Relaxed crystal structures

HfZrGe4 (Amm2), relaxed in PBEsol:
{"group": "Amm2", "cell": {"a": 3.753, "b": 3.787, "c": 14.839}, "sites": [["Hf", "2a", 0, 0, 0], ["Zr", "2b", 0.5, 0, 0.2092], ["Ge", "2a", 0, 0, 0.3554], ["Ge", "2a", 0, 0, 0.6634], ["Ge", "2b", 0.5, 0, 0.5431], ["Ge", "2b", 0.5, 0, 0.8549]]}

Hf2Zr2Co2In5 (Pbam), relaxed in r2SCAN:
{"group": "Pbam", "cell": {"a": 17.733, "b": 7.51, "c": 3.284}, "sites": [["In", "2a", 0, 0, 0], ["Hf", "4g", 0.2234, 0.2841, 0], ["Zr", "4g", 0.4183, 0.1534, 0], ["Co", "4h", 0.3058, 0.0698, 0.5], ["In", "4h", 0.5719, 0.1829, 0.5], ["In", "4h", 0.8444, 0.0383, 0.5]]}

Hf2Zr2Co2In5 (Pbam), relaxed in r2SCAN:
{"group": "Pbam", "cell": {"a": 7.433, "b": 18.187, "c": 3.225}, "sites": [["Hf", "4g", 0.1795, 0.2774, 0], ["Zr", "4g", 0.1948, 0.5799, 0], ["Co", "4h", 0.1079, 0.6932, 0.5], ["In", "2b", 0, 0, 0.5], ["In", "4h", 0.0033, 0.1601, 0.5], ["In", "4h", 0.1478, 0.4266, 0.5]]}

Hf2ZrGe2 (P4/mbm), relaxed in r2SCAN:
{"group": "P4/mbm", "cell": {"a": 7.14, "c": 7.456}, "sites": [["Hf", "4e", 0, 0, 0.2431], ["Hf", "4g", 0.17, 0.67, 0], ["Zr", "4h", 0.1697, 0.6697, 0.5], ["Ge", "8k", 0.3694, 0.8694, 0.2487]]}
